Relaxed crystal structures

TaPd2Se4 (Fd-3m), relaxed in r2SCAN+rVV10:
{"group": "Fd-3m", "origin": 2, "cell": {"a": 10.653}, "sites": [["Pd", "16c", 0, 0, 0], ["Ta", "8b", 0.375, 0.375, 0.375], ["Se", "32e", 0.2434, 0.2434, 0.2434]]}

TaPd2Se4 (Pbam), relaxed in r2SCAN+rVV10:
{"group": "Pbam", "cell": {"a": 15.586, "b": 10.525, "c": 3.57}, "sites": [["Ta", "4h", 0.123, 0.2151, 0.5], ["Pd", "2a", 0, 0, 0], ["Pd", "4g", 0.222, 0.3777, 0], ["Pd", "2c", 0, 0.5, 0], ["Se", "4g", 0.1538, 0.0407, 0], ["Se", "4g", 0.9993, 0.2411, 0], ["Se", "4h", 0.2845, 0.2429, 0.5], ["Se", "4h", 0.1216, 0.4609, 0.5]]}

TaPd2Se4 (Pmc21), relaxed in r2SCAN+rVV10:
{"group": "Pmc2_1", "cell": {"a": 3.58, "b": 15.185, "c": 11.021}, "sites": [["Ta", "2b", 0.5, 0.8719, 0.207], ["Ta", "2b", 0.5, 0.6286, 0.7909], ["Pd", "2a", 0, 0.7518, -0.0095], ["Pd", "2a", 0, 0.9695, 0.3665], ["Pd", "2a", 0, 0.5262, 0.6308], ["Pd", "2b", 0.5, 0.7191, 0.3793], ["Se", "2a", 0, 0.9088, 0.0386], ["Se", "2a", 0, 0.5932, 0.9573], ["Se", "2a", 0, 0.744, 0.2131], ["Se", "2a", 0, 0.7534, 0.7667], ["Se", "2b", 0.5, 0.0375, 0.2411], ["Se", "2b", 0.5, 0.4612, 0.7589], ["Se", "2b", 0.5, 0.8732, 0.4477], ["Se", "2b", 0.5, 0.6257, 0.5591]]}

TaPd2Se4 (C2/m), relaxed in r2SCAN+rVV10:
{"group": "C2/m", "cell": {"a": 13.02, "b": 3.543, "c": 14.047, "beta": 114.1}, "sites": [["Ta", "4i", 0.1372, 0.5, 0.2167], ["Pd", "2a", 0, 0, 0], ["Pd", "4i", 0.2474, 0, 0.395], ["Pd", "2d", 0, 0.5, 0.5], ["Se", "4i", 0.9756, 0, 0.1632], ["Se", "4i", 0.2012, 0, 0.1148], ["Se", "4i", 0.1133, 0.5, 0.3929], ["Se", "4i", 0.3497, 0.5, 0.3425]]}

TaPd2Se4 (Pnma), relaxed in r2SCAN+rVV10:
{"group": "Pbnm", "cell": {"a": 15.075, "b": 11.042, "c": 7.181}, "sites": [["Ta", "4c", 0.119, 0.2086, 0.25], ["Ta", "4c", 0.1259, 0.2052, 0.75], ["Pd", "4a", 0, 0, 0], ["Pd", "8d", 0.2214, 0.3669, 0.0006], ["Pd", "4c", 0.9647, 0.3771, 0.25], ["Se", "8d", 0.1589, 0.0404, 0.0028], ["Se", "8d", 0.9951, 0.2222, -0.0117], ["Se", "4c", 0.2868, 0.2404, 0.25], ["Se", "4c", 0.2929, 0.2427, 0.75], ["Se", "4c", 0.1214, 0.4454, 0.25], ["Se", "4c", 0.1223, 0.4371, 0.75]]}

TaPd2Se4 (Pbam), relaxed in r2SCAN+rVV10:
{"group": "Pbam", "cell": {"a": 15.384, "b": 10.488, "c": 3.551}, "sites": [["Ta", "4h", 0.1112, 0.215, 0.5], ["Pd", "4h", 0.9345, 0.0927, 0.5], ["Pd", "4g", 0.2119, 0.3752, 0], ["Se", "4g", 0.1519, 0.0345, 0], ["Se", "4g", 0.9875, 0.2518, 0], ["Se", "4h", 0.2766, 0.2378, 0.5], ["Se", "4h", 0.114, 0.4571, 0.5]]}

TaPd2Se4 (P21/m), relaxed in r2SCAN+rVV10:
{"group": "P2_1/m", "cell": {"a": 6.408, "b": 3.61, "c": 11.874, "beta": 91.59}, "sites": [["Ta", "2e", 0.6875, 0.75, 0.0018], ["Pd", "2e", 0.7625, 0.75, 0.7513], ["Pd", "2e", 0.7663, 0.75, 0.4918], ["Se", "2e", 0.0863, 0.75, 0.1071], ["Se", "2e", 0.4058, 0.75, 0.3879], ["Se", "2e", 0.0833, 0.75, 0.6259], ["Se", "2e", 0.3862, 0.75, 0.8502]]}

TaPd2Se4 (Pnnm), relaxed in r2SCAN+rVV10:
{"group": "Pnnm", "cell": {"a": 15.025, "b": 11.137, "c": 7.185}, "sites": [["Ta", "4g", 0.1202, 0.204, 0], ["Ta", "4g", 0.1271, 0.2039, 0.5], ["Pd", "4e", 0, 0, 0.2432], ["Pd", "8h", 0.2228, 0.363, 0.2532], ["Pd", "4g", 0.9632, 0.3732, 0], ["Se", "8h", 0.1598, 0.0385, 0.2475], ["Se", "8h", 0.9961, 0.2197, 0.2607], ["Se", "4g", 0.2879, 0.2386, 0], ["Se", "4g", 0.2955, 0.239, 0.5], ["Se", "4g", 0.1246, 0.4379, 0], ["Se", "4g", 0.1203, 0.4331, 0.5]]}

TaPd2Se4 (Pmc21), relaxed in r2SCAN+rVV10:
{"group": "Pmc2_1", "cell": {"a": 3.58, "b": 15.274, "c": 11.362}, "sites": [["Ta", "2b", 0.5, 0.8628, 0.211], ["Ta", "2b", 0.5, 0.6255, 0.8064], ["Pd", "2a", 0, 0.744, 0.0055], ["Pd", "2a", 0, 0.9442, 0.3763], ["Pd", "2a", 0, 0.5269, 0.6493], ["Pd", "2b", 0.5, 1.0266, 0.0657], ["Se", "2a", 0, 0.9019, 0.0502], ["Se", "2a", 0, 0.5871, 0.9691], ["Se", "2a", 0, 0.7373, 0.2202], ["Se", "2a", 0, 0.7501, 0.7884], ["Se", "2b", 0.5, 0.0281, 0.2785], ["Se", "2b", 0.5, 0.4605, 0.7709], ["Se", "2b", 0.5, 0.8388, 0.4402], ["Se", "2b", 0.5, 0.6266, 0.5811]]}

TaPd2Se4 (C2/m), relaxed in r2SCAN+rVV10:
{"group": "C2/m", "cell": {"a": 12.881, "b": 3.545, "c": 14.343, "beta": 109.53}, "sites": [["Ta", "4i", 0.0341, 0.5, 0.2057], ["Pd", "2a", 0, 0, 0], ["Pd", "4i", 0.0558, 0, 0.3715], ["Pd", "2d", 0, 0.5, 0.5], ["Se", "4i", 0.8882, 0, 0.1081], ["Se", "4i", 0.1545, 0, 0.1554], ["Se", "4i", 0.91, 0.5, 0.3215], ["Se", "4i", 0.1884, 0.5, 0.3744]]}

TaPd2Se4 (Pnma), relaxed in r2SCAN+rVV10:
{"group": "Pnma", "cell": {"a": 15.301, "b": 7.109, "c": 10.774}, "sites": [["Pd", "4c", 0.0021, 0.25, 0.0025], ["Pd", "4c", 0.1296, 0.25, 0.61], ["Pd", "4c", 0.217, 0.25, 0.3808], ["Pd", "4c", 0.2857, 0.25, 0.8822], ["Ta", "8d", 0.1195, 0.0035, 0.2161], ["Se", "4c", 0.0052, 0.25, 0.7733], ["Se", "4c", 0.1586, 0.25, 0.046], ["Se", "4c", 0.3455, 0.25, 0.545], ["Se", "4c", 0.4933, 0.25, 0.269], ["Se", "8d", 0.1096, 0.5087, 0.4547], ["Se", "8d", 0.2149, 0.0053, 0.7511]]}
